Relaxed surfaces of Co3Si5 (I4/m)

Miller indices refer to the conventional cell with roughly a = 8.5 Å, c = 5.3 Å. A slab's termination, or an adsorbate's site, needn't be the most stable one. Unless it was free, the lattice is the bulk crystal's, which may come from another functional.

A (211) slab (24 Co and 40 Si atoms, net moment 3.2 μB), relaxed in r2SCAN with the first 26 atoms held:
64
Lattice="6.5322 0 0 -3.3017 9.4488 0 0 0 25.6929" pbc="T T F"
Co 2.137 7.639 10.883
Co 5.432 1.898 10.976
Co 2.266 3.83 11.001
Co -1.237 9.414 10.952
Co -1.107 5.606 11.07
Si 3.204 1.815 11.689
Si 0.089 3.772 11.718
Si 3.197 5.786 11.721
Si -0.036 7.571 11.747
Si 6.503 0.014 11.86
Co 4.331 3.796 12.518
Si 2.159 7.578 13.175
Si 2.166 0.02 13.288
Si 5.465 1.805 13.315
Si 2.041 3.819 13.317
Si -1.074 5.777 13.346
Co 3.237 1.986 13.965
Co -0.136 3.761 14.035
Co 3.23 5.694 14.059
Co 0.065 7.626 14.083
Co 3.224 9.402 14.153
Si 4.298 0.133 14.803
Si 1.065 1.918 14.83
Si 1.003 5.611 14.772
Si -2.113 7.568 14.801
Si 4.302 3.81 14.943
Si 0.011 -0.001 7.056
Si 3.244 1.895 7.248
Si -0.005 3.757 7.234
Si 3.235 5.699 7.241
Si -0.045 7.557 7.275
Co 4.316 3.816 7.823
Co 4.426 0.013 7.946
Co 1.026 5.641 7.909
Co 1.057 1.846 7.965
Co -2.229 7.618 7.978
Si 2.259 0.011 8.604
Si 5.39 1.974 8.609
Si 2.103 7.497 8.578
Si 2.152 3.787 8.659
Si -1.134 5.675 8.678
Co 6.514 0.027 9.478
Si 4.366 3.788 10.072
Si 4.227 0.025 10.22
Si 1.128 1.992 10.232
Si 1.065 5.677 10.201
Si -2.164 7.45 10.235
Co 2.132 7.585 15.583
Si 3.249 1.927 16.208
Si 0.019 0.114 16.449
Si -0.029 3.799 16.372
Si 3.263 5.607 16.412
Si -0.131 7.6 16.414
Co 4.339 0.018 17.112
Co 1.057 5.748 17.074
Co -2.309 7.575 17.101
Co 1.132 1.96 17.161
Co 4.339 3.759 17.225
Si -1.125 5.701 17.735
Si -1.179 9.401 17.825
Si 5.513 1.909 17.853
Si 2.11 3.905 17.872
Si 2.107 7.589 17.955
Co 3.254 1.902 18.494

A (132) slab (36 Co and 60 Si atoms, net moment 3 μB), relaxed in r2SCAN:
96
Lattice="6.5322 0 0 -2.1299 15.4131 0 0 0 23.6786" pbc="T T F"
Si 5.37 0.858 7.016
Co 1.088 10.845 7.047
Si -0.936 14.574 7.045
Si 1.153 3.797 7.102
Si 5.417 5.432 7.144
Si 3.359 6.96 7.14
Co -0.981 7.715 7.088
Si 1.146 8.542 7.111
Si -1.122 10.091 7.131
Si 3.356 11.548 7.093
Si 1.093 13.16 7.113
Co 1.08 1.514 7.176
Si 3.311 2.317 7.155
Co 3.27 4.655 7.197
Co 1.147 6.185 7.206
Co 3.338 13.919 7.156
Si 2.172 10.083 8.826
Si 4.442 8.46 8.873
Si 4.376 13.014 8.945
Si 2.133 14.615 8.928
Co 0.033 0.028 9.036
Si 2.279 0.814 8.973
Co 4.476 1.515 9.049
Si 0.043 2.423 8.97
Si 4.399 3.849 8.999
Co 0.038 4.717 8.988
Si 0.038 11.571 8.954
Si 2.265 5.397 9.098
Si -0.004 7.018 9.069
Co 2.236 7.758 9.078
Co 4.356 10.73 9.116
Co -0.032 13.896 9.084
Si 3.32 2.259 10.828
Si 1.075 3.882 10.806
Co 1.249 10.778 10.811
Co 3.315 13.997 10.804
Co 1.105 1.554 10.905
Co 3.303 4.543 10.948
Si 5.476 5.407 10.903
Si 3.284 6.836 10.908
Co 5.369 7.747 10.908
Si 1.007 8.476 10.884
Co 3.305 9.26 10.931
Si -0.94 10.073 10.888
Si 3.326 11.712 10.899
Si 1.15 13.118 10.899
Si 5.41 0.848 11.02
Si -0.979 14.618 11.004
Co 2.198 3.101 12.747
Co 2.2 7.817 12.731
Si 0.092 11.512 12.659
Si 4.351 13.156 12.674
Si 2.177 0.649 12.78
Si -0.09 2.288 12.79
Si 4.496 3.884 12.794
Co 0.134 4.614 12.771
Si 2.219 5.525 12.771
Si 0.026 6.953 12.775
Co 4.398 10.806 12.773
Si 2.223 14.656 12.78
Co 4.254 1.582 12.868
Si 4.428 8.479 12.873
Si 2.183 10.102 12.851
Co 0.058 13.777 12.874
Co 1.147 1.63 14.563
Co 3.266 4.603 14.6
Si 5.506 5.342 14.609
Si 3.238 6.963 14.581
Co 1.026 10.845 14.629
Co -1.062 12.332 14.643
Co 3.405 13.878 14.595
Si 5.465 0.789 14.725
Co 5.465 7.644 14.691
Si 1.103 8.512 14.679
Si -1.072 9.938 14.708
Si 3.224 11.546 14.706
Si -1.003 14.76 14.733
Si 1.061 3.9 14.806
Si 1.24 13.159 14.751
Si 3.331 2.278 14.853
Si 0.092 2.269 16.548
Si 2.143 5.401 16.538
Co 4.356 6.175 16.473
Si 0.086 6.928 16.535
Co 2.233 7.706 16.481
Si 2.192 10.044 16.523
Co 4.423 10.847 16.503
Co 0.035 13.855 16.523
Si 2.147 0.813 16.586
Co 4.414 1.516 16.632
Si 4.356 3.819 16.568
Co -0.048 4.646 16.591
Si 4.35 8.563 16.577
Si 4.309 13.2 16.634
Si 2.28 14.614 16.566
Si 0.133 11.502 16.663

A (210) slab (36 Co and 60 Si atoms, net moment 4.4 μB), relaxed in r2SCAN:
96
Lattice="5.3625 0 0 0 18.8361 0 0 0 23.6669" pbc="T T F"
Co 0 16.936 7.012
Si 1.456 3.739 7.056
Si 3.906 3.739 7.056
Co 0 5.561 7.139
Si 1.281 7.503 7.117
Si 4.081 7.503 7.117
Si 1.264 11.334 7.133
Si 4.098 11.334 7.133
Co 0 13.252 7.144
Si 1.431 15.078 7.148
Si 3.931 15.078 7.148
Si 1.402 18.829 7.107
Si 3.96 18.829 7.107
Co 0 1.91 7.179
Co 0 9.41 7.205
Co 2.681 9.417 7.173
Si 1.406 5.718 8.929
Si 3.956 5.718 8.929
Si 1.263 16.945 8.865
Si 4.099 16.945 8.865
Si 1.393 1.792 8.955
Si 3.969 1.792 8.955
Co 0 3.766 9.006
Co 2.681 7.611 9.031
Co 2.681 11.301 8.953
Si 1.344 13.213 8.985
Si 4.018 13.213 8.985
Co 2.681 3.754 9.074
Si 1.288 9.429 9.083
Si 4.075 9.429 9.083
Co 2.681 15.127 9.137
Co 2.681 18.732 9.111
Co 0 5.607 10.745
Co 0 2.006 10.842
Si 1.411 11.292 10.821
Si 3.952 11.292 10.821
Si 1.254 0.097 10.877
Si 4.108 0.097 10.877
Si 1.338 7.515 10.9
Si 4.024 7.515 10.9
Co 0 13.081 10.914
Si 1.262 14.987 10.9
Si 4.1 14.987 10.9
Co 0 16.959 10.865
Co 2.681 16.953 10.939
Si 1.424 3.783 10.996
Si 3.938 3.783 10.996
Co 0 9.432 10.989
Si 1.257 5.635 12.671
Si 4.106 5.635 12.671
Co 0 11.301 12.728
Co 2.681 18.822 12.678
Si 1.343 1.903 12.767
Si 4.02 1.903 12.767
Co 2.681 7.412 12.825
Si 1.427 9.321 12.79
Si 3.935 9.321 12.79
Co 2.681 11.295 12.802
Si 1.419 13.267 12.767
Si 3.943 13.267 12.767
Co 2.681 15.173 12.753
Si 1.271 16.962 12.846
Si 4.092 16.962 12.846
Co 2.681 3.811 12.922
Co 0 13.127 14.53
Co 0 1.807 14.636
Co 0 5.664 14.593
Co 0 9.523 14.556
Si 1.393 18.826 14.584
Si 3.969 18.826 14.584
Si 1.275 3.7 14.738
Si 4.087 3.7 14.738
Co 2.681 5.652 14.661
Si 1.288 7.626 14.712
Si 4.074 7.626 14.712
Si 1.337 15.041 14.682
Si 4.026 15.041 14.682
Co 0 16.953 14.714
Si 1.418 11.309 14.802
Si 3.944 11.309 14.802
Co 0 0.001 16.494
Co 2.681 0.008 16.462
Co 2.681 3.857 16.528
Co 2.681 7.508 16.488
Si 1.25 13.177 16.519
Si 4.112 13.177 16.519
Co 2.681 15.002 16.523
Si 1.417 16.92 16.534
Si 3.946 16.92 16.534
Si 1.4 1.915 16.55
Si 3.963 1.915 16.55
Si 1.225 5.679 16.611
Si 4.138 5.679 16.611
Si 1.279 9.425 16.56
Si 4.084 9.425 16.56
Co 2.681 11.318 16.654

A (321) slab (30 Co and 50 Si atoms, net moment 3.9 μB), relaxed in r2SCAN with the first 31 atoms held:
80
Lattice="6.5322 0 0 1.0293 13.5987 0 0 0 25.2649" pbc="T T F"
Co 6.396 4.706 10.637
Si 2.166 0.893 10.758
Si 1.003 6.674 10.936
Co 3.237 2.961 10.972
Si 6.49 12.624 11.077
Co 2.13 8.792 11.294
Si 4.302 4.96 11.511
Co 6.525 1.023 11.615
Si 3.257 10.909 11.652
Si 1.065 3.091 11.829
Co 4.396 12.877 11.95
Si 6.372 8.996 12.067
Si 4.298 1.347 12.208
Co 1.029 10.99 12.365
Si 3.263 7.034 12.521
Si 2.218 12.983 12.662
Co 4.195 9.102 12.779
Si 6.497 5.289 12.9
Co 1.036 7.357 13.114
Si 5.334 11.07 13.078
Si 3.259 3.421 13.219
Co 6.461 13.188 13.436
Si 2.101 9.355 13.653
Si 6.559 1.706 13.794
Co 4.324 5.419 13.757
Si 5.396 7.487 13.971
Co 1.165 3.674 14.092
Si 4.171 13.392 14.209
Si 2.097 5.743 14.35
Co 4.331 1.787 14.507
Si 1.062 11.43 14.663
Co 6.492 0.048 7.218
Si 1.077 2.081 7.428
Si 4.236 0.198 7.805
Co 2.139 4.076 7.779
Si 2.955 6.114 8.008
Co 5.416 2.189 8.174
Si 2.146 11.85 8.234
Si 6.563 4.154 8.382
Co 2.093 0.296 8.517
Si 3.203 2.328 8.73
Si 5.379 10.135 8.784
Co 6.44 12.134 8.844
Si 2.157 8.244 8.875
Co 4.389 4.526 9.079
Si 6.497 0.588 9.419
Co 3.196 10.225 9.436
Si 5.439 6.518 9.516
Si 4.279 12.295 9.693
Co 6.581 8.443 9.792
Si 2.038 4.611 9.936
Si 0.988 10.536 10.065
Co 3.228 6.605 10.292
Si 5.446 2.669 10.387
Si 4.398 8.592 10.508
Si 5.531 3.773 14.824
Co 1.996 13.505 14.908
Si 4.306 9.7 15.042
Si 2.115 1.862 15.245
Co 5.375 11.766 15.233
Co 3.258 3.946 15.542
Si 1.056 7.843 15.454
Si 5.384 0.136 15.799
Co 2.126 9.862 15.885
Si 4.357 6.074 15.97
Co 5.427 8.055 16.208
Si 3.214 11.859 16.191
Si 0.984 4.142 16.401
Si 6.434 10.08 16.537
Co 2.143 6.104 16.581
Si 4.344 2.173 16.846
Si 3.214 8.129 16.827
Co 5.327 4.277 17.043
Si 1.023 0.506 17.13
Si 6.495 6.306 17.24
Co 2.15 2.492 17.397
Si 5.416 12.179 17.521
Si 3.18 4.535 17.869
Co 5.454 0.575 17.963
Si 6.516 2.616 18.101

A (211) slab (48 Co and 80 Si atoms, net moment 6.2 μB), relaxed in r2SCAN:
128
Lattice="10.0091 0 0 4.3095 12.333 0 0 0 26.3503" pbc="T T F"
Co 0.047 0.013 7.228
Si 4.305 0.831 7.729
Si 6.472 6.967 7.728
Si 0.793 2.157 7.806
Si 5.82 10.627 7.847
Si 12.097 11.917 7.794
Si 7.183 3.311 7.946
Si 10.018 5.773 7.908
Si 2.927 8.224 7.923
Si 9.336 9.467 7.922
Si 3.618 4.549 7.954
Co 8.66 1.645 8.462
Co 10.804 7.838 8.483
Co 13.61 10.361 8.54
Co 2.182 0.41 8.583
Co 5.025 2.81 8.614
Co 11.458 4.168 8.558
Co 7.868 5.378 8.635
Co 4.39 6.598 8.641
Co 7.173 8.973 8.593
Co 10.008 11.557 8.603
Si 2.839 2.525 9.238
Si 6.562 1.25 9.274
Si 9.333 3.702 9.32
Si 5.731 4.865 9.28
Si 2.189 6.195 9.335
Si 8.709 7.419 9.276
Si 4.986 8.719 9.252
Si 11.492 9.888 9.313
Si 7.874 11.033 9.266
Si 0.022 0.02 9.498
Co 4.323 0.823 10.116
Co 6.505 7.011 10.139
Si 8.586 1.644 10.741
Si 10.758 7.796 10.73
Si 2.067 0.419 10.895
Si 5.102 2.994 10.89
Si 1.467 4.115 10.857
Si 7.978 5.275 10.901
Si 4.213 6.582 10.899
Si 7.258 9.16 10.88
Si 3.617 10.268 10.862
Si 10.126 11.445 10.887
Co 2.977 2.456 11.547
Co 6.477 1.24 11.65
Co 5.764 5.063 11.626
Co 5.132 8.631 11.551
Co 7.91 11.223 11.613
Co 9.96 0.026 11.737
Co 9.33 3.588 11.671
Co 12.119 6.194 11.705
Co 8.632 7.409 11.65
Co 11.487 9.763 11.659
Si 9.281 9.542 12.332
Si 0.867 2.075 12.371
Si 7.125 3.376 12.358
Si 3.616 4.535 12.393
Si 10.001 5.661 12.363
Si 3.016 8.236 12.364
Si 5.774 10.703 12.412
Si 12.146 11.83 12.377
Si 4.343 0.842 12.523
Si 6.496 7.021 12.527
Co 8.62 1.651 13.185
Co 10.773 7.818 13.165
Si 2.888 2.448 13.823
Si 5.04 8.627 13.827
Si 7.92 11.1 13.939
Si 6.368 1.233 13.987
Si 9.392 3.808 13.987
Si 5.768 4.935 13.957
Si 2.259 6.093 13.992
Si 8.516 7.395 13.979
Si 11.557 9.973 13.974
Si 4.413 12.26 14.018
Co 7.274 3.276 14.645
Co 9.433 9.443 14.613
Co 0.751 2.061 14.7
Co 3.62 4.406 14.724
Co 10.063 5.882 14.679
Co 2.907 8.23 14.701
Co 5.784 10.58 14.737
Co 12.215 12.04 14.692
Co 4.252 0.838 14.799
Co 6.407 7.014 14.803
Si 11.415 4.195 15.45
Si 2.126 0.31 15.471
Si 5.171 2.887 15.452
Si 7.916 5.354 15.493
Si 4.282 6.475 15.46
Si 7.316 9.051 15.455
Si 13.577 10.358 15.464
Si 10.077 11.534 15.488
Si 8.635 1.674 15.62
Si 10.806 7.826 15.61
Co 2.879 2.458 16.212
Co 5.06 8.647 16.234
Si 9.362 9.45 16.852
Si 7.195 3.275 17.016
Si 10.059 5.767 17.031
Si 12.21 11.915 17.038
Si 4.398 0.75 17.099
Si 10.684 2.051 17.074
Si 3.653 4.605 17.07
Si 6.545 6.945 17.113
Si 12.831 8.219 17.076
Si 5.819 10.77 17.084
Co 4.994 2.871 17.71
Co 1.516 4.091 17.716
Co 4.359 6.66 17.736
Co 3.685 10.246 17.747
Co 2.21 0.496 17.758
Co 7.935 5.301 17.792
Co 7.201 9.059 17.768
Co 10.093 11.441 17.811
Co 8.589 1.632 17.867
Co 10.733 7.824 17.889
Si 0.048 0.003 18.428
Si 6.457 1.245 18.427
Si 9.375 3.696 18.442
Si 5.765 4.92 18.396
Si 2.201 6.159 18.404
Si 8.591 7.313 18.544
Si 7.874 11.176 18.504
Si 2.912 2.503 18.622
Si 5.078 8.638 18.621
Si 11.606 9.886 18.557
Co 9.336 9.457 19.122
